Relaxed structures: Pa-3 MgTe2(100) on R-3m Bi2Se3(0001)

3 cells of MgTe2(100) on 10 of Bi2Se3(0001), with [010] along [10-10]; the film is strained by +2.0% and −1.8% in the plane and +0.1% along its normal. The learned potential PET-MAD placed the film on the substrate, for up to three pairs of terminations. DFT then relaxed up to 6 Å on each side of the interface, with the rest of the substrate held and the rest of the film rigid, and the same atoms of each slab alone.

The interface (60 Bi, 42 Mg, 90 Se and 84 Te atoms), relaxed in r2SCAN+rVV10:
276
Lattice="0 7.1838 0 -20.7378 0 0 0 0 67.2" pbc="T T F"
Se -20.73 0.007 7.488
Se -16.582 0.007 7.488
Se -12.434 0.007 7.488
Se -8.287 0.007 7.488
Se -4.139 0.007 7.488
Se -18.656 3.599 7.488
Se -14.508 3.599 7.488
Se -10.361 3.599 7.488
Se -6.213 3.599 7.488
Se -2.066 3.599 7.488
Bi -18.658 1.204 9.027
Bi -14.51 1.204 9.027
Bi -10.363 1.204 9.027
Bi -6.215 1.204 9.027
Bi -2.067 1.204 9.027
Bi -20.732 4.795 9.027
Bi -16.584 4.795 9.027
Bi -12.436 4.795 9.027
Bi -8.289 4.795 9.027
Bi -4.141 4.795 9.027
Se -20.733 2.398 10.963
Se -16.585 2.398 10.963
Se -12.438 2.398 10.963
Se -8.29 2.398 10.963
Se -4.143 2.398 10.963
Se -18.659 5.99 10.963
Se -14.511 5.99 10.963
Se -10.364 5.99 10.963
Se -6.216 5.99 10.963
Se -2.069 5.99 10.963
Bi -16.59 0 12.882
Bi -12.443 0 12.882
Bi -8.295 0 12.882
Bi -4.148 0 12.882
Bi 0 0 12.882
Bi -18.664 3.592 12.882
Bi -14.516 3.592 12.882
Bi -10.369 3.592 12.882
Bi -6.221 3.592 12.882
Bi -2.074 3.592 12.882
Se -18.664 1.197 14.441
Se -14.516 1.197 14.441
Se -10.369 1.197 14.441
Se -6.221 1.197 14.441
Se -2.074 1.197 14.441
Se -16.59 4.789 14.441
Se -12.443 4.789 14.441
Se -8.295 4.789 14.441
Se -4.148 4.789 14.441
Se 0 4.789 14.441
Se -16.59 2.395 17.188
Se -12.443 2.395 17.188
Se -8.295 2.395 17.188
Se -4.148 2.395 17.188
Se 0 2.395 17.188
Se -18.664 5.986 17.188
Se -14.516 5.986 17.188
Se -10.369 5.986 17.188
Se -6.221 5.986 17.188
Se -2.074 5.986 17.188
Bi -16.59 0 18.746
Bi -12.443 0 18.746
Bi -8.295 0 18.746
Bi -4.148 0 18.746
Bi 0 0 18.746
Bi -18.664 3.592 18.746
Bi -14.516 3.592 18.746
Bi -10.369 3.592 18.746
Bi -6.221 3.592 18.746
Bi -2.074 3.592 18.746
Se -18.664 1.197 20.682
Se -14.516 1.197 20.682
Se -10.369 1.197 20.682
Se -6.221 1.197 20.682
Se -2.074 1.197 20.682
Se -16.59 4.789 20.682
Se -12.443 4.789 20.682
Se -8.295 4.789 20.682
Se -4.148 4.789 20.682
Se 0 4.789 20.682
Bi -16.59 2.395 22.617
Bi -12.443 2.395 22.617
Bi -8.295 2.395 22.617
Bi -4.148 2.395 22.617
Bi 0 2.395 22.617
Bi -18.664 5.986 22.617
Bi -14.516 5.986 22.617
Bi -10.369 5.986 22.617
Bi -6.221 5.986 22.617
Bi -2.074 5.986 22.617
Se -16.59 0 24.176
Se -12.443 0 24.176
Se -8.295 0 24.176
Se -4.148 0 24.176
Se 0 0 24.176
Se -18.664 3.592 24.176
Se -14.516 3.592 24.176
Se -10.369 3.592 24.176
Se -6.221 3.592 24.176
Se -2.074 3.592 24.176
Se -18.664 1.197 26.923
Se -14.516 1.197 26.923
Se -10.369 1.197 26.923
Se -6.221 1.197 26.923
Se -2.074 1.197 26.923
Se -16.59 4.789 26.923
Se -12.443 4.789 26.923
Se -8.295 4.789 26.923
Se -4.148 4.789 26.923
Se 0 4.789 26.923
Bi -16.59 2.395 28.481
Bi -12.443 2.395 28.481
Bi -8.295 2.395 28.481
Bi -4.148 2.395 28.481
Bi 0 2.395 28.481
Bi -18.664 5.986 28.481
Bi -14.516 5.986 28.481
Bi -10.369 5.986 28.481
Bi -6.221 5.986 28.481
Bi -2.074 5.986 28.481
Se -0.008 0.028 30.384
Se -18.662 3.595 30.415
Se -14.512 3.585 30.425
Se -10.367 3.605 30.396
Se -6.227 3.581 30.434
Se -2.082 3.606 30.404
Se -16.591 7.157 30.422
Se -12.428 7.178 30.365
Se -8.306 7.158 30.385
Se -4.145 7.161 30.413
Bi -18.672 1.165 32.308
Bi -14.489 1.162 32.305
Bi -10.356 1.197 32.3
Bi -6.229 1.156 32.315
Bi -2.09 1.182 32.309
Bi -12.428 4.816 32.339
Bi -0.007 4.807 32.316
Bi -16.581 4.776 32.372
Bi -8.306 4.787 32.358
Bi -4.157 4.774 32.372
Se -16.551 2.304 33.824
Se -12.415 2.427 33.835
Se -0.012 2.449 33.821
Se -4.194 2.338 33.858
Se -8.296 2.366 33.857
Se -6.23 5.942 33.925
Se -18.665 5.975 33.913
Se -14.51 5.958 33.922
Se -10.369 6.03 33.92
Se -2.078 6.004 33.913
Te -13.323 1.351 36.816
Te -6.265 1.404 36.849
Te -9.805 3.391 36.777
Te -2.783 3.383 36.917
Te -16.797 3.453 36.886
Te -20.148 1.349 36.959
Mg -10.671 0.756 37.841
Mg -3.693 0.754 37.934
Mg -14.131 4.007 37.875
Mg -7.189 4.02 37.864
Mg -17.537 0.778 37.956
Mg -0.222 4.013 37.986
Te -7.95 6.965 38.345
Te -11.428 4.998 38.363
Te -4.489 5.007 38.382
Te -14.892 6.935 38.449
Te -18.341 5.053 38.523
Te -1.049 6.92 38.488
Te -18.416 1.447 40.549
Te -11.489 1.425 40.491
Te -4.59 1.434 40.526
Te -14.95 3.342 40.513
Te -8.038 3.353 40.495
Te -1.141 3.331 40.554
Mg -7.274 0.549 41.206
Mg -14.174 0.557 41.232
Mg -10.724 4.224 41.206
Mg -3.815 4.233 41.224
Mg -0.351 0.55 41.257
Mg -17.623 4.22 41.264
Te -20.296 5 42.07
Te -13.384 5 42.07
Te -6.471 5 42.07
Te -16.842 6.961 42.075
Te -9.93 6.961 42.075
Te -3.017 6.961 42.075
Te -20.304 1.415 44.004
Te -13.392 1.415 44.004
Te -6.479 1.415 44.004
Te -16.837 3.369 44.005
Te -9.924 3.369 44.005
Te -3.011 3.369 44.005
Mg -17.629 0.597 44.804
Mg -10.716 0.597 44.804
Mg -3.804 0.597 44.804
Mg -14.165 4.194 44.802
Mg -7.253 4.194 44.802
Mg -0.34 4.194 44.802
Te -18.402 5.003 45.597
Te -11.49 5.003 45.597
Te -4.577 5.003 45.597
Te -14.95 6.967 45.6
Te -8.037 6.967 45.6
Te -1.125 6.967 45.6
Te -18.407 1.411 47.532
Te -11.494 1.411 47.532
Te -4.582 1.411 47.532
Te -14.942 3.367 47.528
Te -8.029 3.367 47.528
Te -1.117 3.367 47.528
Mg -14.166 0.593 48.327
Mg -7.254 0.593 48.327
Mg -0.341 0.593 48.327
Mg -17.619 4.182 48.324
Mg -10.706 4.182 48.324
Mg -3.794 4.182 48.324
Te -20.296 5 49.122
Te -13.384 5 49.122
Te -6.471 5 49.122
Te -16.842 6.961 49.126
Te -9.93 6.961 49.126
Te -3.017 6.961 49.126
Te -20.304 1.415 51.056
Te -13.392 1.415 51.056
Te -6.479 1.415 51.056
Te -16.837 3.369 51.057
Te -9.924 3.369 51.057
Te -3.011 3.369 51.057
Mg -17.629 0.597 51.855
Mg -10.716 0.597 51.855
Mg -3.804 0.597 51.855
Mg -14.165 4.194 51.854
Mg -7.253 4.194 51.854
Mg -0.34 4.194 51.854
Te -18.402 5.003 52.649
Te -11.49 5.003 52.649
Te -4.577 5.003 52.649
Te -14.95 6.967 52.651
Te -8.037 6.967 52.651
Te -1.125 6.967 52.651
Te -18.407 1.411 54.583
Te -11.494 1.411 54.583
Te -4.582 1.411 54.583
Te -14.942 3.367 54.579
Te -8.029 3.367 54.579
Te -1.117 3.367 54.579
Mg -14.142 0.642 55.424
Mg -7.229 0.642 55.424
Mg -0.316 0.642 55.424
Mg -17.597 4.138 55.419
Mg -10.684 4.138 55.419
Mg -3.772 4.138 55.419
Te -20.27 5.031 56.099
Te -13.358 5.031 56.099
Te -6.445 5.031 56.099
Te -16.815 6.934 56.098
Te -9.902 6.934 56.098
Te -2.99 6.934 56.098
Te -20.368 1.418 58.243
Te -13.456 1.418 58.243
Te -6.543 1.418 58.243
Te -16.915 3.369 58.245
Te -10.002 3.369 58.245
Te -3.089 3.369 58.245
Mg -17.667 0.433 58.698
Mg -10.754 0.433 58.698
Mg -3.841 0.433 58.698
Mg -14.207 4.349 58.696
Mg -7.294 4.349 58.696
Mg -0.382 4.349 58.696
Te -18.544 5.017 59.776
Te -11.632 5.017 59.776
Te -4.719 5.017 59.776
Te -15.086 6.948 59.77
Te -8.174 6.948 59.77
Te -1.261 6.948 59.77

The strained slab of Pa-3 MgTe2(100) alone (42 Mg and 84 Te atoms), relaxed in r2SCAN+rVV10:
126
Lattice="0 7.1838 0 -20.7378 0 0 0 0 36" pbc="T T F"
Te -20.132 1.398 6.515
Te -13.22 1.396 6.514
Te -6.308 1.397 6.514
Te -16.677 3.384 6.517
Te -9.765 3.385 6.516
Te -2.852 3.384 6.516
Mg -17.54 0.788 7.608
Mg -10.628 0.789 7.607
Mg -3.716 0.789 7.607
Mg -14.084 3.991 7.606
Mg -7.172 3.992 7.606
Mg -0.259 3.992 7.606
Te -18.305 5.002 8.078
Te -11.392 5.002 8.078
Te -4.48 5.002 8.078
Te -14.847 6.963 8.077
Te -7.935 6.963 8.077
Te -1.022 6.964 8.076
Te -18.398 1.444 10.215
Te -11.485 1.444 10.215
Te -4.573 1.444 10.215
Te -14.942 3.34 10.214
Te -8.029 3.34 10.214
Te -1.116 3.34 10.214
Mg -14.162 0.55 10.899
Mg -7.249 0.55 10.899
Mg -0.337 0.55 10.899
Mg -17.616 4.234 10.901
Mg -10.703 4.234 10.901
Mg -3.791 4.234 10.901
Te -20.273 5.004 11.742
Te -13.361 5.004 11.742
Te -6.448 5.004 11.742
Te -16.819 6.965 11.747
Te -9.907 6.965 11.747
Te -2.994 6.965 11.747
Te -20.282 1.419 13.676
Te -13.369 1.419 13.676
Te -6.456 1.419 13.676
Te -16.814 3.374 13.678
Te -9.901 3.374 13.678
Te -2.989 3.374 13.678
Mg -17.606 0.601 14.476
Mg -10.694 0.601 14.476
Mg -3.781 0.601 14.476
Mg -14.143 4.198 14.474
Mg -7.23 4.198 14.474
Mg -0.318 4.198 14.474
Te -18.379 5.008 15.269
Te -11.467 5.008 15.269
Te -4.554 5.008 15.269
Te -14.927 6.971 15.272
Te -8.014 6.971 15.272
Te -1.102 6.971 15.272
Te -18.384 1.415 17.204
Te -11.471 1.415 17.204
Te -4.559 1.415 17.204
Te -14.919 3.371 17.2
Te -8.006 3.371 17.2
Te -1.094 3.371 17.2
Mg -14.143 0.597 17.999
Mg -7.231 0.597 17.999
Mg -0.318 0.597 17.999
Mg -17.596 4.186 17.996
Mg -10.683 4.186 17.996
Mg -3.771 4.186 17.996
Te -20.273 5.004 18.794
Te -13.361 5.004 18.794
Te -6.448 5.004 18.794
Te -16.819 6.965 18.798
Te -9.907 6.965 18.798
Te -2.994 6.965 18.798
Te -20.282 1.419 20.728
Te -13.369 1.419 20.728
Te -6.456 1.419 20.728
Te -16.814 3.374 20.729
Te -9.901 3.374 20.729
Te -2.989 3.374 20.729
Mg -17.606 0.601 21.527
Mg -10.694 0.601 21.527
Mg -3.781 0.601 21.527
Mg -14.143 4.198 21.526
Mg -7.23 4.198 21.526
Mg -0.318 4.198 21.526
Te -18.379 5.008 22.321
Te -11.467 5.008 22.321
Te -4.554 5.008 22.321
Te -14.927 6.971 22.323
Te -8.014 6.971 22.323
Te -1.102 6.971 22.323
Te -18.384 1.415 24.255
Te -11.471 1.415 24.255
Te -4.559 1.415 24.255
Te -14.919 3.371 24.251
Te -8.006 3.371 24.251
Te -1.094 3.371 24.251
Mg -14.119 0.646 25.096
Mg -7.206 0.646 25.096
Mg -0.294 0.646 25.096
Mg -17.574 4.142 25.091
Mg -10.661 4.142 25.091
Mg -3.749 4.142 25.091
Te -20.247 5.035 25.771
Te -13.335 5.035 25.771
Te -6.422 5.035 25.771
Te -16.792 6.938 25.77
Te -9.88 6.938 25.77
Te -2.967 6.938 25.77
Te -20.345 1.422 27.915
Te -13.433 1.422 27.915
Te -6.52 1.422 27.915
Te -16.892 3.373 27.917
Te -9.979 3.373 27.917
Te -3.067 3.373 27.917
Mg -17.644 0.437 28.37
Mg -10.731 0.437 28.37
Mg -3.819 0.437 28.37
Mg -14.184 4.353 28.368
Mg -7.272 4.353 28.368
Mg -0.359 4.353 28.368
Te -18.522 5.021 29.448
Te -11.609 5.021 29.448
Te -4.696 5.021 29.448
Te -15.064 6.952 29.442
Te -8.151 6.952 29.442
Te -1.238 6.952 29.442
